Relaxed surfaces of TaTiVO6 (P42nm)

Miller indices refer to the conventional cell with roughly a = 4.6 Å, c = 9.1 Å. A slab's termination, or an adsorbate's site, needn't be the most stable one. Unless it was free, the lattice is the bulk crystal's, which may come from another functional.

A (100) slab with OH added as an adsorbate (HO49Ta8Ti8V8, net moment 1 μB), relaxed in r2SCAN+U with the first 24 atoms held:
74
Lattice="-9.3011 0 0 -4.6506 -9.048 0 0 0 23.7474" pbc="T T F"
O -11.041 -5.979 6.111
O -6.403 -5.978 6.106
O -6.295 -3.003 6.183
O -1.644 -3.003 6.183
O -6.223 -0.061 6.221
O -1.565 -0.061 6.225
V -11.514 -7.557 7.087
V -6.863 -7.557 7.089
Ti -6.793 -1.47 7.145
Ti -2.141 -1.469 7.145
Ta -11.476 -4.526 7.209
Ta -6.828 -4.526 7.209
O -8.025 -3.048 7.941
O -3.373 -3.048 7.941
O -7.98 -0.022 7.945
O -3.332 -0.021 7.94
O -7.993 -5.986 8.013
O -3.342 -5.988 8.008
O -10.205 -7.525 8.603
O -5.554 -7.525 8.604
O -10.211 -4.569 8.558
O -5.56 -4.571 8.555
O -5.588 -1.508 8.57
O -0.938 -1.507 8.572
V -4.541 -3.03 9.444
Ta -9.223 -0.014 9.427
Ta -4.579 -0.006 9.436
Ti -4.543 -6.057 9.465
Ti -9.183 -6.047 9.482
V -9.205 -3.042 9.463
O -12.973 -7.546 10.325
O -8.32 -7.542 10.346
O -8.306 -4.563 10.362
O -3.673 -4.551 10.359
O -8.282 -1.447 10.355
O -3.628 -1.439 10.356
O -10.618 -5.962 10.906
O -5.955 -5.981 10.896
O -10.655 -3.039 10.919
O -6.001 -3.012 10.893
O -6.001 -0.032 10.891
O -1.329 -0.036 10.892
Ti -2.155 -1.573 11.714
V -6.867 -7.551 11.798
V -11.571 -7.545 11.805
Ta -6.86 -4.529 11.828
Ti -6.861 -1.535 11.761
Ta -11.633 -4.646 11.884
O -7.881 -3.002 12.64
O -7.879 -6.02 12.708
O -3.307 -6.048 12.708
O -3.237 -3 12.655
O -7.877 -0.066 12.694
O -3.226 -0.026 12.679
O -10.317 -7.587 13.242
O -1.012 -1.463 13.227
O -5.672 -7.583 13.308
O -10.31 -4.555 13.343
O -5.593 -4.458 13.264
O -5.666 -1.475 13.25
Ta -9.163 -9.045 13.98
Ta -9.136 -0.023 14.041
Ti -9.121 -6.002 14.1
V -9.179 -3.039 14.131
V -4.385 -3.055 14.157
Ti -4.786 -6.071 14.385
O -8.515 -4.608 15.038
O -3.809 -4.421 14.966
O -3.995 -1.526 15.05
O -8.693 -7.558 15.077
O -3.909 -7.568 15.066
O -8.744 -1.484 15.15
O -6.084 -5.899 15.581
H -6.875 -5.327 15.597

A (100) slab with O added as an adsorbate (O49Ta8Ti8V8), relaxed in r2SCAN+U with the first 24 atoms held:
73
Lattice="-9.3011 0 0 -4.6506 -9.048 0 0 0 23.7474" pbc="T T F"
O -11.041 -5.979 6.111
O -6.403 -5.978 6.106
O -6.295 -3.003 6.183
O -1.644 -3.003 6.183
O -6.223 -0.061 6.221
O -1.565 -0.061 6.225
V -11.514 -7.557 7.087
V -6.863 -7.557 7.089
Ti -6.793 -1.47 7.145
Ti -2.141 -1.469 7.145
Ta -11.476 -4.526 7.209
Ta -6.828 -4.526 7.209
O -8.025 -3.048 7.941
O -3.373 -3.048 7.941
O -7.98 -0.022 7.945
O -3.332 -0.021 7.94
O -7.993 -5.986 8.013
O -3.342 -5.988 8.008
O -10.205 -7.525 8.603
O -5.554 -7.525 8.604
O -10.211 -4.569 8.558
O -5.56 -4.571 8.555
O -5.588 -1.508 8.57
O -0.938 -1.507 8.572
V -9.202 -3.028 9.448
V -4.543 -3.032 9.444
Ta -9.219 -0.014 9.446
Ta -4.578 -0.01 9.435
Ti -9.193 -6.057 9.472
Ti -4.546 -6.069 9.469
O -12.967 -7.546 10.342
O -8.325 -7.546 10.339
O -8.32 -4.551 10.344
O -3.672 -4.558 10.357
O -8.274 -1.442 10.371
O -3.62 -1.439 10.351
O -5.984 -5.984 10.846
O -10.608 -5.963 10.902
O -10.65 -3.019 10.925
O -5.998 -2.998 10.903
O -5.977 -0.037 10.916
O -1.333 -0.035 10.898
V -11.517 -7.546 11.829
V -6.872 -7.542 11.788
Ta -11.574 -4.549 11.825
Ta -6.892 -4.532 11.79
Ti -6.853 -1.533 11.792
Ti -2.22 -1.539 11.771
O -3.255 -2.989 12.632
O -7.904 -6.014 12.678
O -3.261 -6.038 12.701
O -7.853 -3.009 12.664
O -7.87 -0.042 12.717
O -3.214 -0.025 12.694
O -5.568 -4.603 13.174
O -10.335 -7.56 13.323
O -5.656 -7.524 13.285
O -10.307 -4.529 13.304
O -5.652 -1.471 13.291
O -1.014 -1.444 13.257
Ta -9.109 -9.04 14.068
Ti -9.113 -5.986 14.1
Ti -4.533 -6.012 14.128
V -4.577 -3.023 14.139
Ta -9.147 -0.009 14.051
V -9.189 -3.033 14.167
O -3.435 -4.53 14.923
O -8.552 -4.576 15.033
O -8.589 -7.501 15.073
O -4.013 -7.51 15.097
O -8.676 -1.447 15.134
O -3.981 -1.43 15.132
O -4.754 -4.538 15.499

A (100) slab with O added as an adsorbate (O49Ta8Ti8V8, net moment 2 μB), relaxed in r2SCAN+U with the first 24 atoms held:
73
Lattice="-9.3011 0 0 -4.6506 -9.048 0 0 0 23.7474" pbc="T T F"
O -11.041 -5.979 6.111
O -6.403 -5.978 6.106
O -6.295 -3.003 6.183
O -1.644 -3.003 6.183
O -6.223 -0.061 6.221
O -1.565 -0.061 6.225
V -11.514 -7.557 7.087
V -6.863 -7.557 7.089
Ti -6.793 -1.47 7.145
Ti -2.141 -1.469 7.145
Ta -11.476 -4.526 7.209
Ta -6.828 -4.526 7.209
O -8.025 -3.048 7.941
O -3.373 -3.048 7.941
O -7.98 -0.022 7.945
O -3.332 -0.021 7.94
O -7.993 -5.986 8.013
O -3.342 -5.988 8.008
O -10.205 -7.525 8.603
O -5.554 -7.525 8.604
O -10.211 -4.569 8.558
O -5.56 -4.571 8.555
O -5.588 -1.508 8.57
O -0.938 -1.507 8.572
V -4.544 -3.025 9.44
Ta -9.233 -0.007 9.425
Ta -4.566 -0.01 9.432
Ti -9.194 -6.042 9.485
Ti -4.526 -6.049 9.468
V -9.206 -3.041 9.469
O -12.965 -7.544 10.315
O -8.327 -7.543 10.35
O -8.303 -4.557 10.366
O -3.694 -4.546 10.356
O -8.28 -1.444 10.367
O -3.634 -1.438 10.359
O -5.972 -5.998 10.906
O -10.623 -5.945 10.873
O -10.665 -3.021 10.9
O -6.019 -2.986 10.909
O -1.317 -0.055 10.903
O -5.99 -0.038 10.904
Ti -2.146 -1.581 11.739
V -6.883 -7.556 11.79
V -11.551 -7.51 11.794
Ta -6.838 -4.519 11.817
Ti -6.871 -1.484 11.753
Ta -11.64 -4.639 11.901
O -3.273 -6.057 12.675
O -7.869 -6.001 12.746
O -7.908 -3.013 12.68
O -3.251 -3.01 12.667
O -7.88 -0.014 12.684
O -3.24 -0.022 12.664
O -10.276 -7.51 13.225
O -5.589 -4.44 13.242
O -5.699 -7.634 13.297
O -10.281 -4.542 13.292
O -1.025 -1.529 13.264
O -5.703 -1.444 13.289
Ta -13.805 -9.019 14.021
Ta -4.505 -0.005 13.993
Ti -9.119 -6.026 14.083
V -4.42 -3.053 14.171
V -9.109 -3.04 14.151
Ti -4.96 -6.046 14.505
O -3.93 -1.478 15.031
O -3.965 -7.662 15.131
O -8.724 -7.536 15.084
O -8.67 -4.466 15.05
O -3.894 -4.349 15.056
O -8.678 -1.576 15.053
O -6.206 -5.96 15.529

A (100) slab with O2H added as an adsorbate (HO50Ta8Ti8V8, net moment 1 μB), relaxed in r2SCAN+U with the first 24 atoms held:
75
Lattice="-9.3011 0 0 -4.6506 -9.048 0 0 0 23.7474" pbc="T T F"
O -11.041 -5.979 6.111
O -6.403 -5.978 6.106
O -6.295 -3.003 6.183
O -1.644 -3.003 6.183
O -6.223 -0.061 6.221
O -1.565 -0.061 6.225
V -11.514 -7.557 7.087
V -6.863 -7.557 7.089
Ti -6.793 -1.47 7.145
Ti -2.141 -1.469 7.145
Ta -11.476 -4.526 7.209
Ta -6.828 -4.526 7.209
O -8.025 -3.048 7.941
O -3.373 -3.048 7.941
O -7.98 -0.022 7.945
O -3.332 -0.021 7.94
O -7.993 -5.986 8.013
O -3.342 -5.988 8.008
O -10.205 -7.525 8.603
O -5.554 -7.525 8.604
O -10.211 -4.569 8.558
O -5.56 -4.571 8.555
O -5.588 -1.508 8.57
O -0.938 -1.507 8.572
Ta -9.233 -9.043 9.432
V -4.543 -3.028 9.445
Ta -9.227 -0.012 9.422
Ti -4.546 -6.05 9.467
Ti -9.173 -6.036 9.492
V -9.203 -3.045 9.463
O -12.98 -7.543 10.326
O -8.277 -1.452 10.346
O -8.319 -7.539 10.352
O -8.31 -4.565 10.377
O -3.677 -4.551 10.359
O -3.631 -1.435 10.36
O -10.634 -5.961 10.891
O -5.963 -5.973 10.905
O -10.66 -3.035 10.916
O -5.997 -3.025 10.899
O -6.002 -0.03 10.882
O -1.325 -0.042 10.887
Ti -2.159 -1.56 11.7
Ti -6.858 -1.545 11.734
V -11.577 -7.54 11.79
V -6.854 -7.533 11.808
Ta -11.628 -4.641 11.879
Ta -6.864 -4.528 11.875
O -7.88 -2.996 12.644
O -3.236 -2.99 12.648
O -7.86 -9.046 12.694
O -3.313 -6.036 12.725
O -7.864 -0.075 12.665
O -7.865 -6.007 12.762
O -10.311 -7.576 13.208
O -5.656 -1.473 13.236
O -1.012 -1.466 13.232
O -5.614 -7.585 13.263
O -10.298 -4.565 13.311
O -5.594 -4.445 13.3
Ta -9.185 -9.02 13.962
Ta -9.115 -0.024 14.012
V -9.207 -3.024 14.143
V -4.382 -3.016 14.138
Ti -9.119 -5.972 14.155
Ti -4.693 -6.072 14.406
O -13.118 -7.577 15.024
O -3.81 -4.386 14.976
O -8.789 -7.566 15.12
O -8.612 -4.558 15.093
O -8.702 -1.468 15.133
O -4.022 -1.511 15.053
O -6.296 -6.359 15.334
O -5.496 -5.834 16.41
H -5.847 -4.935 16.532

A (100) slab with O2H added as an adsorbate (HO50Ta8Ti8V8, net moment 1 μB), relaxed in r2SCAN+U with the first 24 atoms held:
75
Lattice="-9.3011 0 0 -4.6506 -9.048 0 0 0 23.7474" pbc="T T F"
O -11.041 -5.979 6.111
O -6.403 -5.978 6.106
O -6.295 -3.003 6.183
O -1.644 -3.003 6.183
O -6.223 -0.061 6.221
O -1.565 -0.061 6.225
V -11.514 -7.557 7.087
V -6.863 -7.557 7.089
Ti -6.793 -1.47 7.145
Ti -2.141 -1.469 7.145
Ta -11.476 -4.526 7.209
Ta -6.828 -4.526 7.209
O -8.025 -3.048 7.941
O -3.373 -3.048 7.941
O -7.98 -0.022 7.945
O -3.332 -0.021 7.94
O -7.993 -5.986 8.013
O -3.342 -5.988 8.008
O -10.205 -7.525 8.603
O -5.554 -7.525 8.604
O -10.211 -4.569 8.558
O -5.56 -4.571 8.555
O -5.588 -1.508 8.57
O -0.938 -1.507 8.572
V -9.194 -3.033 9.443
Ta -9.231 -0.001 9.427
Ta -4.571 -0.018 9.442
Ti -9.191 -6.071 9.46
Ti -4.534 -6.043 9.487
V -4.556 -3.039 9.457
O -8.313 -7.548 10.326
O -12.979 -7.543 10.354
O -8.334 -4.555 10.373
O -3.651 -4.561 10.353
O -3.641 -1.45 10.362
O -8.281 -1.441 10.351
O -10.616 -6.01 10.874
O -5.965 -5.947 10.91
O -10.659 -3.004 10.876
O -6.01 -3.047 10.926
O -5.988 -0.028 10.894
O -1.346 -0.032 10.889
Ti -6.857 -1.577 11.726
V -11.525 -7.565 11.808
V -6.89 -7.548 11.822
Ta -11.487 -4.548 11.792
Ti -2.186 -1.524 11.766
Ta -6.98 -4.61 11.881
O -3.221 -3.024 12.646
O -7.943 -6.068 12.704
O -3.212 -6.014 12.708
O -7.88 -2.975 12.668
O -3.232 -0.064 12.691
O -7.882 -0.043 12.692
O -10.169 -4.498 13.167
O -1.042 -1.472 13.248
O -5.673 -1.441 13.219
O -10.322 -7.571 13.339
O -5.659 -7.595 13.274
O -5.657 -4.58 13.345
V -4.559 -3.037 14.02
Ta -4.483 -0.057 14.044
Ta -9.153 -0.023 14.018
Ti -4.419 -5.995 14.132
V -9.112 -3.152 14.226
Ti -9.286 -6.104 14.269
O -8.259 -4.456 14.829
O -3.849 -4.573 15.036
O -8.566 -7.592 15.087
O -3.987 -7.568 15.079
O -8.689 -1.551 15.065
O -4.078 -1.525 15.124
H -2.331 -4.078 15.542
O -10.446 -5.496 15.603
O -10.644 -4.086 15.717

A (100) slab with O2H added as an adsorbate (HO50Ta8Ti8V8, net moment 1 μB), relaxed in r2SCAN+U with the first 24 atoms held:
75
Lattice="-9.3011 0 0 -4.6506 -9.048 0 0 0 23.7474" pbc="T T F"
O -11.041 -5.979 6.111
O -6.403 -5.978 6.106
O -6.295 -3.003 6.183
O -1.644 -3.003 6.183
O -6.223 -0.061 6.221
O -1.565 -0.061 6.225
V -11.514 -7.557 7.087
V -6.863 -7.557 7.089
Ti -6.793 -1.47 7.145
Ti -2.141 -1.469 7.145
Ta -11.476 -4.526 7.209
Ta -6.828 -4.526 7.209
O -8.025 -3.048 7.941
O -3.373 -3.048 7.941
O -7.98 -0.022 7.945
O -3.332 -0.021 7.94
O -7.993 -5.986 8.013
O -3.342 -5.988 8.008
O -10.205 -7.525 8.603
O -5.554 -7.525 8.604
O -10.211 -4.569 8.558
O -5.56 -4.571 8.555
O -5.588 -1.508 8.57
O -0.938 -1.507 8.572
Ta -9.225 -0.016 9.449
Ta -4.583 -0.004 9.415
Ti -4.532 -6.059 9.473
Ti -9.186 -6.042 9.476
V -9.197 -3.025 9.452
V -4.55 -3.042 9.454
O -12.964 -7.543 10.338
O -8.33 -7.545 10.333
O -3.63 -1.45 10.341
O -3.67 -4.564 10.371
O -8.31 -4.543 10.353
O -8.283 -1.44 10.374
O -10.615 -5.951 10.876
O -5.97 -5.984 10.893
O -10.66 -3.004 10.9
O -6 -3.021 10.924
O -5.979 -0.055 10.882
O -1.352 -0.026 10.907
V -6.94 -7.554 11.81
V -11.49 -7.524 11.784
Ta -6.922 -4.614 11.847
Ta -11.518 -4.497 11.825
Ti -6.788 -1.544 11.754
Ti -2.281 -1.505 11.774
O -7.932 -6.011 12.681
O -3.203 -6.017 12.732
O -7.874 -3.01 12.688
O -3.242 -3.002 12.651
O -3.261 -0.087 12.704
O -7.861 -0.001 12.671
O -10.183 -7.534 13.152
O -1.01 -1.5 13.243
O -5.666 -7.578 13.258
O -5.617 -4.573 13.302
O -10.253 -4.469 13.289
O -5.669 -1.461 13.27
Ta -9.198 0.001 13.921
Ta -9.148 -9.011 14.137
Ti -4.427 -5.981 14.128
Ti -9.275 -6.05 14.246
V -9.054 -3.035 14.161
V -4.543 -3.022 14.168
O -8.287 -7.508 14.885
O -8.538 -4.428 15.023
O -8.648 -1.518 15.034
O -3.989 -7.611 15.08
O -3.921 -4.583 15.07
O -4.015 -1.467 15.141
O -10.579 -6.551 15.523
H -11.7 -8.022 15.611
O -10.709 -7.97 15.686

A (100) slab with OH added as an adsorbate (HO49Ta8Ti8V8, net moment 1 μB), relaxed in r2SCAN+U with the first 24 atoms held:
74
Lattice="-9.3011 0 0 -4.6506 -9.048 0 0 0 23.7474" pbc="T T F"
O -11.041 -5.979 6.111
O -6.403 -5.978 6.106
O -6.295 -3.003 6.183
O -1.644 -3.003 6.183
O -6.223 -0.061 6.221
O -1.565 -0.061 6.225
V -11.514 -7.557 7.087
V -6.863 -7.557 7.089
Ti -6.793 -1.47 7.145
Ti -2.141 -1.469 7.145
Ta -11.476 -4.526 7.209
Ta -6.828 -4.526 7.209
O -8.025 -3.048 7.941
O -3.373 -3.048 7.941
O -7.98 -0.022 7.945
O -3.332 -0.021 7.94
O -7.993 -5.986 8.013
O -3.342 -5.988 8.008
O -10.205 -7.525 8.603
O -5.554 -7.525 8.604
O -10.211 -4.569 8.558
O -5.56 -4.571 8.555
O -5.588 -1.508 8.57
O -0.938 -1.507 8.572
V -9.198 -3.031 9.446
V -4.544 -3.035 9.442
Ta -9.235 -0.012 9.447
Ta -4.57 -0.014 9.431
Ti -9.21 -6.064 9.481
Ti -4.531 -6.066 9.467
O -12.96 -7.545 10.338
O -8.324 -7.547 10.338
O -3.619 -1.449 10.334
O -8.307 -4.556 10.353
O -3.661 -4.565 10.362
O -8.274 -1.446 10.363
O -10.597 -5.966 10.914
O -5.946 -5.972 10.9
O -10.626 -3.039 10.91
O -5.997 -3.016 10.91
O -5.973 -0.05 10.909
O -1.341 -0.017 10.878
V -6.873 -7.567 11.795
V -11.509 -7.547 11.806
Ta -11.576 -4.503 11.844
Ta -6.896 -4.539 11.783
Ti -2.243 -1.573 11.782
Ti -6.868 -1.527 11.769
O -7.887 -3.001 12.647
O -3.209 -2.988 12.622
O -7.916 -6.033 12.668
O -3.256 -6.029 12.697
O -3.239 -0.055 12.683
O -7.871 -0.044 12.707
O -0.998 -1.432 13.184
O -10.329 -7.593 13.308
O -5.707 -7.562 13.323
O -5.672 -4.542 13.304
O -5.687 -1.499 13.283
O -10.314 -4.554 13.359
Ta -13.814 -9.036 14.038
Ta -4.49 -0.022 14.037
Ti -9.091 -5.998 14.105
Ti -4.464 -5.982 14.097
V -9.2 -3.008 14.105
V -4.97 -3.046 14.501
O -8.467 -4.584 15.005
O -3.975 -4.541 15.045
O -8.599 -7.549 15.06
O -3.953 -7.509 15.055
O -4.067 -1.509 15.116
O -8.857 -1.455 15.169
H -7.003 -3.821 15.542
O -6.259 -3.17 15.637

A (100) slab with OH added as an adsorbate (HO49Ta8Ti8V8, net moment 1 μB), relaxed in r2SCAN+U with the first 24 atoms held:
74
Lattice="-9.3011 0 0 -4.6506 -9.048 0 0 0 23.7474" pbc="T T F"
O -11.041 -5.979 6.111
O -6.403 -5.978 6.106
O -6.295 -3.003 6.183
O -1.644 -3.003 6.183
O -6.223 -0.061 6.221
O -1.565 -0.061 6.225
V -11.514 -7.557 7.087
V -6.863 -7.557 7.089
Ti -6.793 -1.47 7.145
Ti -2.141 -1.469 7.145
Ta -11.476 -4.526 7.209
Ta -6.828 -4.526 7.209
O -8.025 -3.048 7.941
O -3.373 -3.048 7.941
O -7.98 -0.022 7.945
O -3.332 -0.021 7.94
O -7.993 -5.986 8.013
O -3.342 -5.988 8.008
O -10.205 -7.525 8.603
O -5.554 -7.525 8.604
O -10.211 -4.569 8.558
O -5.56 -4.571 8.555
O -5.588 -1.508 8.57
O -0.938 -1.507 8.572
V -9.195 -3.03 9.447
V -4.545 -3.035 9.442
Ta -9.23 -0.019 9.45
Ta -4.574 -0.012 9.431
Ti -9.205 -6.06 9.48
Ti -4.538 -6.069 9.465
O -12.962 -7.546 10.337
O -8.322 -7.546 10.333
O -3.621 -1.447 10.339
O -8.31 -4.555 10.359
O -3.662 -4.561 10.358
O -8.27 -1.446 10.362
O -10.6 -5.965 10.905
O -5.947 -5.964 10.899
O -10.633 -3.029 10.907
O -5.989 -3.022 10.923
O -5.972 -0.049 10.908
O -1.339 -0.021 10.882
V -6.875 -7.56 11.784
V -11.51 -7.55 11.796
Ta -11.567 -4.497 11.826
Ta -6.901 -4.537 11.802
Ti -2.251 -1.56 11.787
Ti -6.855 -1.538 11.787
O -7.885 -2.997 12.648
O -3.21 -2.986 12.631
O -7.924 -6.041 12.663
O -3.267 -6.037 12.674
O -7.868 -0.044 12.709
O -3.24 -0.04 12.681
O -1.003 -1.433 13.201
O -10.338 -7.581 13.301
O -5.693 -7.549 13.299
O -10.318 -4.552 13.335
O -5.693 -4.567 13.332
O -5.667 -1.499 13.277
Ta -13.811 -9.044 14.035
Ti -4.479 -6 14.05
Ta -4.496 -0.016 14.033
Ti -9.107 -5.997 14.095
V -9.2 -3.016 14.136
V -4.796 -3.062 14.481
O -3.974 -7.493 15.044
O -8.498 -4.576 14.998
O -3.887 -4.523 14.98
O -8.613 -7.54 15.055
O -4.006 -1.482 15.101
O -8.814 -1.445 15.165
H -6.853 -3.692 15.518
O -6.086 -3.114 15.694

A (100) slab with O added as an adsorbate (O49Ta8Ti8V8, net moment 2 μB), relaxed in r2SCAN+U with the first 24 atoms held:
73
Lattice="-9.3011 0 0 -4.6506 -9.048 0 0 0 23.7474" pbc="T T F"
O -11.041 -5.979 6.111
O -6.403 -5.978 6.106
O -6.295 -3.003 6.183
O -1.644 -3.003 6.183
O -6.223 -0.061 6.221
O -1.565 -0.061 6.225
V -11.514 -7.557 7.087
V -6.863 -7.557 7.089
Ti -6.793 -1.47 7.145
Ti -2.141 -1.469 7.145
Ta -11.476 -4.526 7.209
Ta -6.828 -4.526 7.209
O -8.025 -3.048 7.941
O -3.373 -3.048 7.941
O -7.98 -0.022 7.945
O -3.332 -0.021 7.94
O -7.993 -5.986 8.013
O -3.342 -5.988 8.008
O -10.205 -7.525 8.603
O -5.554 -7.525 8.604
O -10.211 -4.569 8.558
O -5.56 -4.571 8.555
O -5.588 -1.508 8.57
O -0.938 -1.507 8.572
V -9.195 -3.033 9.445
V -4.544 -3.031 9.443
Ta -9.219 -0.019 9.442
Ta -4.587 -0.009 9.441
Ti -9.185 -6.059 9.473
Ti -4.561 -6.069 9.472
O -12.972 -7.544 10.339
O -8.311 -7.543 10.336
O -8.255 -1.447 10.335
O -8.309 -4.562 10.354
O -3.664 -4.56 10.356
O -3.625 -1.444 10.359
O -10.595 -5.959 10.91
O -5.964 -5.99 10.901
O -10.652 -3.014 10.911
O -5.962 -3.026 10.899
O -1.308 -0.065 10.915
O -5.978 -0.008 10.892
V -11.523 -7.55 11.794
V -6.866 -7.531 11.789
Ta -11.57 -4.528 11.797
Ta -6.916 -4.487 11.839
Ti -6.871 -1.568 11.784
Ti -2.224 -1.534 11.767
O -7.837 -2.976 12.595
O -3.243 -3.003 12.648
O -7.917 -6 12.715
O -3.263 -6.028 12.687
O -7.888 -0.047 12.683
O -3.232 -0.017 12.679
O -5.648 -1.436 13.23
O -5.689 -7.609 13.298
O -10.349 -7.521 13.314
O -5.643 -4.553 13.304
O -10.327 -4.499 13.314
O -1.067 -1.509 13.304
Ta -9.15 -9.028 14.031
Ta -9.155 -0.041 14.014
Ti -9.147 -5.969 14.074
Ti -4.473 -6.019 14.109
V -4.521 -3.032 14.185
V -9.64 -3.047 14.587
O -8.618 -7.473 15.04
O -3.973 -7.591 15.055
O -3.954 -4.622 15.058
O -8.67 -4.487 15.07
O -8.697 -1.553 15.092
O -4.092 -1.417 15.145
O -10.837 -3.044 15.591

A (100) slab with O2H added as an adsorbate (HO50Ta8Ti8V8, net moment 1 μB), relaxed in r2SCAN+U with the first 24 atoms held:
75
Lattice="-9.3011 0 0 -4.6506 -9.048 0 0 0 23.7474" pbc="T T F"
O -11.041 -5.979 6.111
O -6.403 -5.978 6.106
O -6.295 -3.003 6.183
O -1.644 -3.003 6.183
O -6.223 -0.061 6.221
O -1.565 -0.061 6.225
V -11.514 -7.557 7.087
V -6.863 -7.557 7.089
Ti -6.793 -1.47 7.145
Ti -2.141 -1.469 7.145
Ta -11.476 -4.526 7.209
Ta -6.828 -4.526 7.209
O -8.025 -3.048 7.941
O -3.373 -3.048 7.941
O -7.98 -0.022 7.945
O -3.332 -0.021 7.94
O -7.993 -5.986 8.013
O -3.342 -5.988 8.008
O -10.205 -7.525 8.603
O -5.554 -7.525 8.604
O -10.211 -4.569 8.558
O -5.56 -4.571 8.555
O -5.588 -1.508 8.57
O -0.938 -1.507 8.572
V -9.193 -3.033 9.447
V -4.546 -3.032 9.444
Ta -9.235 -0.014 9.442
Ta -4.572 -0.013 9.434
Ti -9.208 -6.059 9.481
Ti -4.538 -6.06 9.468
O -12.965 -7.544 10.333
O -8.323 -7.546 10.338
O -3.621 -1.446 10.346
O -8.309 -4.554 10.359
O -3.668 -4.559 10.362
O -8.276 -1.447 10.365
O -10.605 -5.963 10.896
O -5.952 -5.969 10.893
O -10.639 -3.027 10.904
O -5.998 -3.014 10.915
O -5.978 -0.048 10.902
O -1.331 -0.025 10.889
V -11.52 -7.551 11.779
V -6.87 -7.55 11.785
Ta -11.567 -4.503 11.835
Ta -6.9 -4.534 11.809
Ti -2.227 -1.562 11.785
Ti -6.869 -1.54 11.78
O -3.202 -2.986 12.646
O -7.907 -6.025 12.689
O -3.259 -6.041 12.681
O -7.874 -3.007 12.666
O -7.877 -0.04 12.7
O -3.231 -0.032 12.668
O -1 -1.447 13.223
O -10.335 -7.585 13.279
O -5.697 -7.545 13.302
O -10.299 -4.55 13.31
O -5.637 -4.548 13.292
O -5.68 -1.476 13.275
Ta -9.158 0 14.034
Ta -4.504 -0.009 13.996
Ti -9.124 -6.006 14.106
Ti -4.484 -6.008 14.056
V -9.17 -3.04 14.188
V -4.723 -3.058 14.444
O -3.971 -7.501 15.048
O -3.9 -4.549 15.007
O -8.645 -7.567 15.067
O -8.6 -4.615 15.063
O -3.99 -1.49 15.086
O -8.777 -1.431 15.17
O -6.106 -3.057 15.58
O -5.617 -3.101 16.928
H -5.573 -2.156 17.146

A (100) slab with O2H added as an adsorbate (HO50Ta8Ti8V8, net moment 1 μB), relaxed in r2SCAN+U with the first 24 atoms held:
75
Lattice="-9.3011 0 0 -4.6506 -9.048 0 0 0 23.7474" pbc="T T F"
O -11.041 -5.979 6.111
O -6.403 -5.978 6.106
O -6.295 -3.003 6.183
O -1.644 -3.003 6.183
O -6.223 -0.061 6.221
O -1.565 -0.061 6.225
V -11.514 -7.557 7.087
V -6.863 -7.557 7.089
Ti -6.793 -1.47 7.145
Ti -2.141 -1.469 7.145
Ta -11.476 -4.526 7.209
Ta -6.828 -4.526 7.209
O -8.025 -3.048 7.941
O -3.373 -3.048 7.941
O -7.98 -0.022 7.945
O -3.332 -0.021 7.94
O -7.993 -5.986 8.013
O -3.342 -5.988 8.008
O -10.205 -7.525 8.603
O -5.554 -7.525 8.604
O -10.211 -4.569 8.558
O -5.56 -4.571 8.555
O -5.588 -1.508 8.57
O -0.938 -1.507 8.572
V -9.194 -3.039 9.447
V -4.546 -3.023 9.445
Ta -9.231 -0.012 9.427
Ti -9.193 -6.071 9.471
Ti -4.547 -6.059 9.471
Ta -4.572 -0.02 9.454
O -12.968 -7.544 10.327
O -3.613 -1.449 10.347
O -8.328 -7.547 10.351
O -8.309 -4.566 10.351
O -3.678 -4.555 10.376
O -8.293 -1.446 10.37
O -10.622 -5.97 10.894
O -5.955 -5.974 10.888
O -10.655 -3.05 10.886
O -6.002 -2.983 10.915
O -5.988 -0.051 10.908
O -1.346 -0.013 10.869
V -11.551 -7.54 11.785
V -6.847 -7.548 11.812
Ta -11.561 -4.53 11.819
Ta -6.866 -4.481 11.78
Ti -6.945 -1.482 11.831
Ti -2.155 -1.537 11.766
O -7.896 -3.028 12.646
O -12.554 -9.028 12.7
O -7.896 -6.026 12.681
O -3.267 -6.024 12.701
O -3.191 -2.98 12.673
O -3.196 -0.062 12.706
O -0.842 -1.49 13.079
O -5.682 -7.578 13.318
O -10.313 -7.525 13.265
O -10.302 -4.579 13.314
O -5.63 -4.541 13.277
O -5.668 -1.458 13.27
Ta -9.163 -9.045 13.996
Ti -9.119 -6.012 14.024
Ti -4.487 -6.027 14.099
Ta -9.155 -0.062 14.142
V -4.506 -3.05 14.181
V -9.194 -3.055 14.268
O -8.309 -1.533 14.919
O -8.63 -7.505 15.033
O -8.5 -4.497 14.981
O -3.968 -7.554 15.094
O -3.979 -4.61 15.072
O -4.014 -1.399 15.149
O -1.334 -2.558 15.319
H -2.41 -1.073 15.571
O -1.414 -1.14 15.613
